Relaxed structures from a DFT study of these cases:
- an O vacancy with added 2 F near the interface of amorphous HfO2 on amorphous InGa3Zn2O8
- an O vacancy near the interface of amorphous HfO2 on amorphous InGa3Zn2O8

They can include metastable forms and reference structures, such as a clean host or a free molecule. Learned potentials proposed many of the starting structures, and made any amorphous part.

A periodic cell (F2Ga30Hf40In10O159Zn20), relaxed in r2SCAN:
261
Lattice="11 0 0 0 11 0 0 0 25.96" pbc="T T T"
O 6.34 8.382 0.01
Ga 0.9 4.85 0.206
O 0.653 1.318 0.346
Ga 1.837 9.345 0.546
O 4.538 5.742 0.739
O 4.289 10.983 0.655
O 0.61 7.998 0.786
O 3.479 8.458 0.906
Zn 4.776 1.882 0.99
O 10.289 5.829 0.952
In 9.736 2.451 1.075
O 7.703 9.962 1.345
Zn 7.29 0.857 1.733
O 1.847 5.495 1.702
O 7.186 5.869 1.723
Zn 7.092 7.97 1.804
In 9.788 9.826 1.839
O 1.03 10.349 1.919
Ga 1.397 1.286 2.111
O 6.232 2.609 2.144
Zn 5.726 4.565 2.1
Ga 4.504 9.77 2.092
O 3.154 2.014 2.163
Ga 0.513 6.766 2.275
O 9.059 7.779 2.331
O 0.584 3.026 2.359
O 9.347 0.875 2.464
O 8.895 3.722 2.546
Ga 8.901 5.606 2.534
In 3.473 6.76 2.463
Zn 2.639 3.821 2.701
O 5.23 8.074 2.861
O 5.76 0.051 2.976
O 1.704 7.863 3.151
O 4.241 4.882 3.373
O 3.336 10.165 3.469
Zn 7.574 2.848 3.639
O 10.59 5.79 3.564
Zn 4.048 1.004 3.702
Ga 1.499 9.67 3.727
Ga 0.151 4.053 3.869
O 1.163 0.758 4.045
O 10.29 9.646 3.984
O 8.167 6.045 4.291
In 10.066 0.79 4.502
In 9.051 7.946 4.491
Ga 6.726 10.643 4.467
O 1.881 4.242 4.555
Ga 5.438 7.882 4.715
O 7.092 8.88 4.681
O 3.448 6.879 4.847
O 7.986 0.98 4.916
O 10.196 2.955 4.997
O 6.593 3.552 5.089
O 3.666 2.019 5.224
Ga 3.445 5.034 5.151
Ga 7.192 5.186 5.547
O 1.597 9.316 5.58
O 5.87 6.43 5.712
O 5.824 0.232 5.959
In 1.885 1.309 5.99
Ga 2.721 8.004 6.089
Zn 5.044 2.918 6.152
O 4.534 8.678 6.319
O 10.797 0.335 6.53
O 9.688 7.904 6.461
Zn 10.992 9.304 6.666
Ga 7.403 1.111 6.754
Ga 10.357 3.397 6.771
O 4.056 4.542 6.831
Ga 4.697 10.365 7.102
O 10.453 5.151 7.223
O 0.999 2.705 7.268
O 7.874 5.168 7.282
O 3.006 0.068 7.351
Zn 5.593 7.2 7.419
O 9.01 2.304 7.535
O 6.241 2.306 7.572
Ga 9.046 6.612 7.616
O 1.967 7.391 7.645
O 8.263 10.73 7.722
Ga 9.877 0.597 8.16
Zn 0.85 5.86 8.209
O 7.343 7.611 8.219
O 0.343 9.807 8.62
O 5.742 10.332 8.596
In 7.617 3.586 8.685
Ga 4.133 4.687 8.767
Ga 7.407 9.388 8.812
Ga 2.136 10.397 8.844
O 4.476 6.66 8.9
Zn 1.642 2.708 9.004
O 3.656 2.924 9.148
Zn 5.317 1.592 9.156
O 10.149 6.871 9.191
Ga 2.745 7.405 9.397
O 3.38 9.171 9.422
O 2.28 5.486 9.541
O 5.938 4.608 9.586
O 1.8 0.83 9.887
O 9.844 1.001 9.963
Ga 10.678 8.68 9.988
O 8.89 9.263 10.049
O 7.044 2.02 10.092
In 6.233 6.612 10.224
O 8.764 4.16 10.453
O 6.356 8.816 10.494
Ga 4.766 9.857 10.55
O 4.496 0.655 10.561
O 1.296 7.865 10.604
Ga 9.486 5.868 10.666
O 1.047 3.198 10.754
Ga 8.276 0.978 10.96
Zn 0.424 0.433 11.102
In 3.144 2.074 11.21
O 8.076 6.842 11.199
Ga 1.756 4.898 11.338
Zn 7.1 3.467 11.574
Ga 7.908 8.752 11.636
O 3.401 4.088 11.724
O 10.932 5.39 11.651
O 10.973 9.598 11.83
O 5.072 6.586 11.95
In 10.171 3.205 12.063
O 7.964 10.629 12.182
O 4.289 9.317 12.253
O 8.259 2.114 12.476
Ga 1.05 8.105 12.526
O 10.771 1.23 12.708
Ga 4.626 4.998 12.664
O 2.04 6.363 12.815
O 2.548 1.143 12.948
F 5.47 0.902 12.991
O 6.016 3.865 13.043
Zn 5.552 8.108 13.119
Zn 9.824 10.536 13.141
O 0.969 3.696 13.383
O 10.461 7.428 13.374
O 7.462 8.312 13.364
Zn 3.682 10.639 13.404
O 9.406 4.503 13.652
Hf 0.184 5.569 13.854
Hf 7.152 0.897 14.022
Hf 1.17 1.892 14.204
O 1.92 8.578 14.164
Zn 8.817 7.421 14.426
O 4.31 5.239 14.502
Hf 3.162 6.957 14.709
O 8.721 10.837 14.751
O 4.934 7.982 14.961
O 7.468 2.549 15.137
O 10.269 2.386 15.214
Hf 5.82 3.941 15.161
O 3.243 10.56 15.249
O 0.482 0.053 15.255
F 4.823 2.077 15.295
O 1.647 5.736 15.328
O 6.046 10.702 15.393
Hf 9.059 4.035 15.64
O 7.24 5.233 15.634
O 10.104 5.841 15.673
O 2.235 2.428 15.768
O 8.086 7.97 16.108
Hf 1.601 9.539 16.053
Hf 9.79 0.727 16.16
Hf 6.267 8.839 16.317
Hf 4.39 0.461 16.617
O 2.745 7.748 16.617
O 0.045 8.125 16.707
Hf 0.692 6.21 17.037
O 0.092 3.965 17.096
O 5.448 4.038 17.148
Hf 1.909 3.113 17.521
O 8.476 4.259 17.621
O 5.568 7.256 17.568
O 10.242 10.344 17.599
O 6.02 1.2 17.721
O 4.953 9.759 17.716
O 2.487 10.433 17.664
Hf 6.874 5.628 17.793
Hf 9.195 8.49 17.774
O 9.431 1.772 17.901
O 7.547 9.711 17.931
O 3.57 1.921 18.048
O 2.292 5.055 18.007
Hf 3.757 8.069 18.413
O 0.986 1.702 18.658
O 8.281 6.85 18.669
Hf 5.387 2.858 18.841
Hf 10.016 3.627 18.824
O 10.782 5.784 18.87
O 1.721 7.632 19.037
Hf 6.591 0.018 19.304
Hf 10.21 0.455 19.284
Hf 2.756 0.478 19.451
O 6.155 4.792 19.484
O 10.156 8.412 19.602
O 3.907 6.495 19.692
O 7.034 2.11 19.861
Hf 1.824 5.714 19.922
O 3.425 9.461 20.03
O 4.729 0.931 20.076
O 0.863 3.907 20.171
O 8.874 4.53 20.213
O 0.905 10.703 20.165
O 8.489 10.835 20.183
Hf 9.488 6.484 20.422
O 9.913 2.135 20.497
O 4.253 3.444 20.452
Hf 0.95 8.744 20.594
O 6.243 9.767 20.971
O 2.404 1.647 21.172
Hf 4.803 5.322 21.183
Hf 7.706 3.284 21.343
O 0.431 6.754 21.295
O 8.121 7.688 21.341
Hf 0.618 2.424 21.525
O 2.707 5.594 21.742
Hf 8.192 9.629 21.85
Hf 4.448 9.046 21.854
Hf 4.28 2.019 22.026
O 6.678 4.894 22.032
O 5.37 7.188 22.025
O 10.347 9.502 21.968
O 2.361 8.412 22.125
O 9.165 5.662 22.433
O 6.285 2.143 22.529
O 4.247 10.956 22.522
O 4.284 3.98 22.918
Hf 7.293 6.67 22.949
O 8.743 2.833 23.015
O 0.515 3.561 23.123
Hf 1.684 6.746 23.092
O 0.47 0.98 23.209
O 7.303 8.693 23.533
O 8.739 10.77 23.528
Hf 10.74 10.189 23.784
Hf 9.658 4.434 23.94
O 3.207 1.713 24.04
O 0.359 8.205 23.953
O 4.335 8.916 24.011
Hf 7.136 2.196 24.435
O 3.154 6.362 24.408
O 0.361 5.802 24.533
O 5.845 5.963 24.483
Hf 3.947 10.851 24.555
O 6.093 0.3 24.687
Hf 1.301 2.202 24.656
O 8.561 6.463 24.711
Hf 4.181 4.483 24.804
O 1.929 10.269 24.93
O 8.073 3.889 25.165
Hf 7.539 9.977 25.175
O 5.451 2.997 25.416
Hf 10.233 7.369 25.398
Hf 4.683 7.458 25.366
O 10.718 3.495 25.528
O 2.366 3.834 25.482
O 9.654 9.415 25.545
Zn 7.224 5.471 25.832
O 8.229 1.232 25.892

A periodic cell (F2Ga30Hf40In10O159Zn20, charge +1, net moment 1 μB), relaxed in r2SCAN:
261
Lattice="11 0 0 0 11 0 0 0 25.96" pbc="T T T"
O 6.34 8.382 0.01
Ga 0.896 4.846 0.205
O 0.643 1.315 0.344
Ga 1.833 9.344 0.543
O 4.538 5.739 0.738
O 4.292 10.982 0.654
O 0.587 8.015 0.801
O 3.475 8.454 0.901
Zn 4.771 1.883 0.982
O 10.287 5.831 0.955
In 9.731 2.446 1.071
O 7.696 9.957 1.343
Zn 7.281 0.85 1.732
O 1.847 5.494 1.7
O 7.186 5.864 1.718
Zn 7.092 7.96 1.792
In 9.795 9.816 1.83
O 1.038 10.352 1.921
Ga 1.397 1.286 2.104
O 6.226 2.607 2.149
Zn 5.72 4.564 2.086
Ga 4.505 9.766 2.087
O 3.153 2.014 2.16
Ga 0.518 6.764 2.277
O 9.036 7.778 2.331
O 0.583 3.025 2.358
O 9.339 0.863 2.456
O 8.892 3.716 2.546
Ga 8.902 5.601 2.529
In 3.477 6.757 2.455
Zn 2.637 3.821 2.7
O 5.234 8.071 2.855
O 5.768 0.049 2.975
O 1.712 7.86 3.153
O 4.243 4.879 3.376
O 3.346 10.162 3.473
Zn 7.569 2.846 3.638
O 10.589 5.791 3.564
Zn 4.052 1.006 3.69
Ga 1.507 9.668 3.723
Ga 0.151 4.053 3.867
O 1.161 0.754 4.043
O 10.29 9.636 3.98
O 8.166 6.034 4.291
In 10.064 0.783 4.49
In 9.043 7.94 4.489
Ga 6.726 10.636 4.471
O 1.882 4.238 4.559
Ga 5.436 7.871 4.709
O 7.086 8.874 4.694
O 3.453 6.88 4.848
O 7.988 0.974 4.913
O 10.201 2.947 4.994
O 6.617 3.525 5.123
O 3.67 2.007 5.224
Ga 3.446 5.035 5.15
Ga 7.195 5.179 5.548
O 1.603 9.324 5.58
O 5.862 6.413 5.704
O 5.83 0.234 5.967
In 1.882 1.304 5.98
Zn 5.039 2.914 6.148
Ga 2.722 8.006 6.084
O 4.537 8.676 6.326
O 10.786 0.33 6.527
O 9.687 7.9 6.459
Zn 10.988 9.304 6.649
Ga 7.406 1.127 6.744
Ga 10.358 3.387 6.766
O 4.048 4.531 6.836
Ga 4.692 10.368 7.093
O 10.451 5.139 7.225
O 0.998 2.691 7.273
O 7.869 5.172 7.289
O 3.007 0.074 7.354
Zn 5.59 7.192 7.405
O 8.998 2.302 7.529
O 6.226 2.305 7.589
Ga 9.053 6.605 7.611
O 1.972 7.387 7.642
O 8.247 10.736 7.723
Ga 9.87 0.59 8.154
Zn 0.863 5.849 8.187
O 7.336 7.613 8.211
O 0.343 9.798 8.612
O 5.723 10.356 8.616
In 7.621 3.588 8.685
Ga 4.134 4.678 8.766
Ga 7.415 9.388 8.799
Ga 2.129 10.385 8.832
O 4.482 6.657 8.897
Zn 1.647 2.675 9.002
Zn 5.316 1.599 9.161
O 3.678 2.892 9.154
O 10.151 6.859 9.189
Ga 2.752 7.396 9.389
O 3.38 9.169 9.424
O 2.295 5.466 9.524
O 5.936 4.6 9.591
O 1.818 0.81 9.898
O 9.842 0.997 9.957
Ga 10.687 8.662 9.974
O 8.901 9.256 10.03
O 7.037 2.003 10.092
In 6.244 6.609 10.2
O 8.764 4.145 10.453
O 6.37 8.811 10.48
Ga 4.795 9.864 10.49
O 4.526 0.671 10.588
O 1.304 7.85 10.598
Ga 9.493 5.854 10.662
O 1.087 3.182 10.756
Ga 8.278 0.959 10.961
Zn 0.422 0.409 11.091
In 3.131 2.08 11.232
O 8.081 6.832 11.19
Ga 1.772 4.9 11.329
Zn 7.108 3.464 11.579
O 10.94 5.362 11.637
Ga 7.934 8.744 11.614
O 3.427 4.103 11.706
O 10.966 9.583 11.823
O 5.069 6.619 11.932
In 10.179 3.191 12.064
O 4.348 9.373 12.237
O 7.969 10.605 12.181
O 8.256 2.099 12.469
Ga 1.043 8.095 12.522
O 10.777 1.222 12.695
Ga 4.635 5.022 12.662
O 2.042 6.354 12.806
F 5.468 0.922 12.991
O 2.554 1.12 12.952
O 6.029 3.895 13.036
Zn 5.564 8.116 13.094
Zn 9.835 10.532 13.152
O 7.468 8.279 13.342
O 0.983 3.679 13.38
O 10.454 7.406 13.353
Zn 3.703 10.639 13.429
O 9.416 4.484 13.647
Hf 0.191 5.552 13.846
Hf 7.143 0.898 14.035
O 1.927 8.578 14.147
Hf 1.169 1.876 14.211
Zn 8.833 7.388 14.448
O 4.317 5.253 14.495
Hf 3.157 6.961 14.713
O 8.711 10.831 14.747
O 4.937 8.001 14.923
O 7.471 2.551 15.136
O 0.467 0.037 15.234
O 10.274 2.373 15.207
Hf 5.825 3.949 15.159
O 3.235 10.561 15.248
F 4.826 2.082 15.289
O 1.644 5.735 15.324
O 6.035 10.703 15.383
Hf 9.068 4.028 15.648
O 7.249 5.236 15.627
O 10.094 5.848 15.655
O 2.236 2.409 15.771
O 8.081 7.985 16.097
Hf 1.589 9.539 16.058
Hf 9.781 0.72 16.159
Hf 6.261 8.847 16.325
Hf 4.375 0.474 16.624
O 2.749 7.759 16.607
O 0.04 8.122 16.697
Hf 0.681 6.205 17.035
O 0.076 3.968 17.079
O 5.447 4.044 17.141
Hf 1.898 3.112 17.518
O 5.559 7.258 17.547
O 8.47 4.26 17.618
O 10.252 10.344 17.593
O 6.008 1.203 17.715
O 4.942 9.765 17.714
O 2.476 10.449 17.654
Hf 6.871 5.63 17.79
Hf 9.191 8.495 17.773
O 9.422 1.772 17.893
O 7.542 9.719 17.921
O 2.279 5.055 18
O 3.561 1.931 18.051
Hf 3.749 8.069 18.415
O 0.972 1.71 18.654
O 8.276 6.856 18.66
Hf 5.381 2.865 18.839
Hf 10.011 3.628 18.825
O 10.772 5.782 18.864
O 1.715 7.632 19.027
Hf 6.583 0.025 19.305
Hf 10.203 0.457 19.282
Hf 2.75 0.482 19.454
O 6.149 4.797 19.477
O 10.152 8.414 19.596
O 3.902 6.495 19.686
O 7.027 2.111 19.856
Hf 1.819 5.714 19.92
O 3.412 9.463 20.025
O 4.723 0.932 20.072
O 0.854 3.909 20.166
O 8.866 4.532 20.206
O 0.897 10.707 20.162
O 8.483 10.835 20.178
O 4.251 3.445 20.45
Hf 9.483 6.485 20.421
O 9.904 2.137 20.493
Hf 0.947 8.746 20.59
O 6.237 9.768 20.965
O 2.398 1.653 21.168
Hf 4.798 5.324 21.182
Hf 7.703 3.283 21.341
O 0.428 6.755 21.288
O 8.115 7.687 21.336
Hf 0.61 2.425 21.524
O 2.703 5.595 21.738
Hf 8.188 9.628 21.844
Hf 4.442 9.046 21.852
Hf 4.274 2.021 22.025
O 6.674 4.893 22.027
O 5.365 7.188 22.023
O 10.343 9.498 21.965
O 2.357 8.412 22.121
O 9.163 5.661 22.429
O 6.28 2.145 22.526
O 4.239 10.956 22.518
O 4.279 3.981 22.915
Hf 7.289 6.669 22.944
O 8.739 2.832 23.013
O 0.511 3.562 23.122
Hf 1.68 6.746 23.09
O 0.466 0.981 23.205
O 7.298 8.692 23.529
O 8.734 10.771 23.523
Hf 10.736 10.188 23.78
Hf 9.655 4.433 23.938
O 3.204 1.715 24.038
O 0.359 8.206 23.956
O 4.334 8.917 24.008
Hf 7.13 2.194 24.43
O 3.15 6.362 24.407
O 0.359 5.803 24.535
O 5.842 5.962 24.48
Hf 3.943 10.852 24.552
O 6.089 0.3 24.679
Hf 1.296 2.201 24.654
O 8.559 6.459 24.708
Hf 4.175 4.48 24.801
O 1.927 10.271 24.929
O 8.073 3.881 25.168
Hf 7.535 9.977 25.163
O 5.449 2.998 25.415
Hf 10.229 7.367 25.396
Hf 4.679 7.456 25.358
O 10.714 3.495 25.527
O 2.362 3.831 25.482
O 9.646 9.415 25.541
Zn 7.221 5.465 25.825
O 8.215 1.223 25.899

A periodic cell (F2Ga30Hf40In10O159Zn20, charge +1, net moment 1 μB), relaxed in r2SCAN:
261
Lattice="11 0 0 0 11 0 0 0 25.96" pbc="T T T"
O 6.331 8.369 0.011
Ga 0.897 4.835 0.206
O 0.647 1.312 0.347
Ga 1.83 9.341 0.545
O 4.533 5.732 0.742
O 4.283 10.976 0.658
O 0.57 8.022 0.818
O 3.467 8.446 0.906
Zn 4.773 1.876 0.99
O 10.291 5.819 0.953
In 9.738 2.437 1.078
O 7.701 9.945 1.343
Zn 7.287 0.839 1.732
O 1.846 5.489 1.7
O 7.186 5.853 1.719
Zn 7.088 7.953 1.796
In 9.797 9.801 1.83
O 1.043 10.35 1.926
Ga 1.401 1.28 2.108
O 6.225 2.605 2.149
Zn 5.713 4.56 2.082
Ga 4.502 9.76 2.09
O 3.156 2.01 2.169
Ga 0.516 6.758 2.281
O 9.037 7.763 2.335
O 0.587 3.019 2.362
O 9.346 0.852 2.456
Ga 8.9 5.595 2.533
In 3.473 6.752 2.458
O 8.899 3.708 2.555
Zn 2.638 3.817 2.708
O 5.231 8.065 2.857
O 5.765 0.044 2.974
O 1.71 7.85 3.162
O 4.242 4.878 3.384
O 3.347 10.149 3.481
Zn 7.561 2.841 3.634
O 10.588 5.783 3.566
Zn 4.044 0.995 3.698
Ga 1.506 9.66 3.727
Ga 0.152 4.047 3.871
O 1.163 0.746 4.049
O 10.292 9.627 3.981
O 8.166 6.03 4.294
In 10.064 0.778 4.486
In 9.04 7.937 4.488
Ga 6.725 10.632 4.469
O 1.882 4.238 4.567
Ga 5.429 7.869 4.711
O 7.081 8.87 4.7
O 7.986 0.973 4.907
O 3.451 6.882 4.86
O 10.219 2.939 5.008
O 6.618 3.519 5.128
O 3.66 1.989 5.237
Ga 3.443 5.038 5.158
Ga 7.19 5.176 5.546
O 1.604 9.323 5.589
O 5.856 6.408 5.703
O 5.828 0.236 5.964
In 1.872 1.286 5.993
Zn 5.03 2.91 6.141
Ga 2.722 8.006 6.098
O 4.537 8.678 6.335
O 10.78 0.322 6.521
O 9.683 7.899 6.46
Ga 7.402 1.135 6.737
Zn 10.987 9.3 6.653
Ga 10.375 3.381 6.778
O 4.043 4.522 6.844
Ga 4.692 10.372 7.095
O 10.455 5.133 7.243
O 0.996 2.659 7.311
O 7.864 5.183 7.288
O 3.005 0.066 7.377
Zn 5.589 7.191 7.403
O 8.993 2.305 7.521
O 6.218 2.31 7.586
Ga 9.052 6.607 7.611
O 1.975 7.386 7.659
O 8.241 10.745 7.719
Ga 9.867 0.599 8.141
Zn 0.866 5.848 8.205
O 7.324 7.622 8.221
O 0.349 9.802 8.615
O 5.719 10.375 8.62
In 7.619 3.595 8.673
Ga 4.14 4.671 8.773
Ga 7.399 9.403 8.796
O 4.481 6.648 8.891
Ga 2.137 10.372 8.859
Zn 1.686 2.642 9.031
Zn 5.308 1.596 9.155
O 3.694 2.888 9.187
O 10.145 6.87 9.186
Ga 2.758 7.387 9.405
O 2.301 5.457 9.545
O 3.387 9.159 9.468
O 5.942 4.604 9.61
O 1.842 0.788 9.944
O 9.85 1.006 9.943
Ga 10.673 8.668 9.965
O 8.884 9.269 10.022
O 7.032 2.01 10.075
In 6.24 6.625 10.198
O 8.771 4.148 10.428
O 6.353 8.826 10.497
Ga 4.783 9.871 10.542
O 4.531 0.674 10.588
O 1.292 7.852 10.592
Ga 9.485 5.854 10.652
O 1.091 3.16 10.773
Ga 8.279 0.968 10.93
Zn 0.409 0.409 11.096
O 8.078 6.84 11.185
In 3.151 2.031 11.322
Ga 1.768 4.872 11.341
Zn 7.087 3.479 11.549
O 10.935 5.368 11.631
Ga 7.929 8.754 11.612
O 3.417 4.071 11.754
O 10.935 9.573 11.809
O 5.013 6.68 11.903
In 10.179 3.189 12.048
O 7.96 10.628 12.161
O 4.362 9.445 12.309
O 8.267 2.125 12.429
Ga 1.025 8.087 12.505
Ga 4.619 5.074 12.637
O 10.764 1.217 12.701
O 2.028 6.354 12.808
F 5.538 1.129 12.9
O 2.519 1.031 13.015
O 6.068 4.023 13.009
Zn 5.569 8.139 13.103
Zn 9.829 10.522 13.151
O 7.471 8.29 13.341
O 0.963 3.668 13.37
O 10.466 7.419 13.397
O 9.397 4.48 13.632
Zn 3.321 10.349 13.573
Hf 0.171 5.541 13.838
Hf 7.162 0.935 13.945
O 1.985 8.675 14.055
Hf 1.141 1.874 14.241
O 4.308 5.31 14.477
Zn 8.813 7.394 14.455
Hf 3.121 6.986 14.703
O 8.703 10.832 14.728
O 4.899 8.045 14.921
O 7.442 2.582 15.085
Hf 5.818 4.006 15.118
F 4.798 2.154 15.189
O 10.241 2.369 15.211
O 0.454 0.051 15.268
O 1.621 5.745 15.305
O 6.042 10.731 15.317
O 3.127 10.58 15.468
Hf 9.034 4.02 15.629
O 7.239 5.273 15.621
O 10.079 5.811 15.651
O 2.21 2.513 15.752
O 8.041 7.976 16.107
Hf 9.751 0.71 16.159
Hf 1.459 9.521 16.226
Hf 6.224 8.843 16.333
Hf 4.543 0.552 16.498
O 2.679 7.749 16.59
O 10.967 8.054 16.713
Hf 0.654 6.146 17.034
O 0.074 3.943 17.103
O 5.438 4.035 17.112
Hf 1.904 3.089 17.543
O 5.527 7.294 17.547
O 8.443 4.252 17.607
O 10.279 10.313 17.566
O 6.076 1.233 17.71
O 4.877 9.83 17.662
Hf 6.846 5.643 17.775
Hf 9.152 8.48 17.787
O 9.417 1.744 17.902
O 7.515 9.73 17.918
O 2.254 10.113 17.911
O 3.566 1.84 17.991
O 2.269 5.042 17.996
Hf 3.672 8.132 18.412
O 1.005 1.615 18.618
O 8.254 6.846 18.667
Hf 5.381 2.87 18.832
Hf 9.979 3.611 18.825
O 10.754 5.766 18.878
O 1.684 7.614 19.061
Hf 6.598 0.047 19.327
Hf 10.226 0.426 19.28
Hf 2.762 0.435 19.445
O 6.12 4.809 19.451
O 10.127 8.424 19.603
O 3.874 6.513 19.674
O 7.028 2.134 19.865
Hf 1.806 5.701 19.919
O 4.744 0.941 20.055
O 0.869 3.858 20.122
O 3.461 9.46 20.069
O 8.85 4.522 20.207
O 8.492 10.832 20.184
O 0.88 10.729 20.267
O 4.233 3.445 20.427
Hf 9.47 6.471 20.432
O 9.923 2.115 20.471
Hf 0.92 8.744 20.609
O 6.247 9.774 20.971
O 2.42 1.626 21.147
Hf 4.777 5.335 21.154
O 0.407 6.742 21.301
O 8.103 7.673 21.342
Hf 7.693 3.288 21.365
Hf 0.625 2.382 21.509
O 2.69 5.581 21.733
Hf 4.456 9.041 21.869
Hf 8.184 9.617 21.854
Hf 4.276 2.018 22.018
O 6.652 4.893 22.009
O 5.355 7.178 22.025
O 10.325 9.454 21.992
O 2.35 8.404 22.121
O 9.139 5.634 22.43
O 6.279 2.142 22.532
O 4.259 10.959 22.526
O 4.272 3.973 22.902
Hf 7.274 6.658 22.95
O 8.742 2.809 23.015
O 0.507 3.535 23.102
Hf 1.68 6.74 23.091
O 0.465 0.961 23.204
O 7.273 8.687 23.525
O 8.728 10.76 23.529
Hf 10.734 10.174 23.791
Hf 9.662 4.413 23.931
O 3.2 1.712 24.029
O 0.378 8.198 23.978
O 4.319 8.913 24.021
Hf 7.13 2.183 24.439
O 3.149 6.349 24.405
O 0.353 5.787 24.527
O 5.835 5.95 24.481
Hf 1.293 2.189 24.649
Hf 3.942 10.851 24.555
O 6.089 0.293 24.695
O 8.552 6.474 24.707
Hf 4.173 4.468 24.789
O 1.923 10.274 24.934
O 8.068 3.885 25.15
Hf 7.53 9.961 25.169
O 5.446 2.989 25.415
Hf 4.671 7.446 25.366
Hf 10.23 7.352 25.4
O 10.713 3.484 25.524
O 2.359 3.822 25.476
O 9.641 9.402 25.538
Zn 7.225 5.466 25.825
O 8.222 1.228 25.904
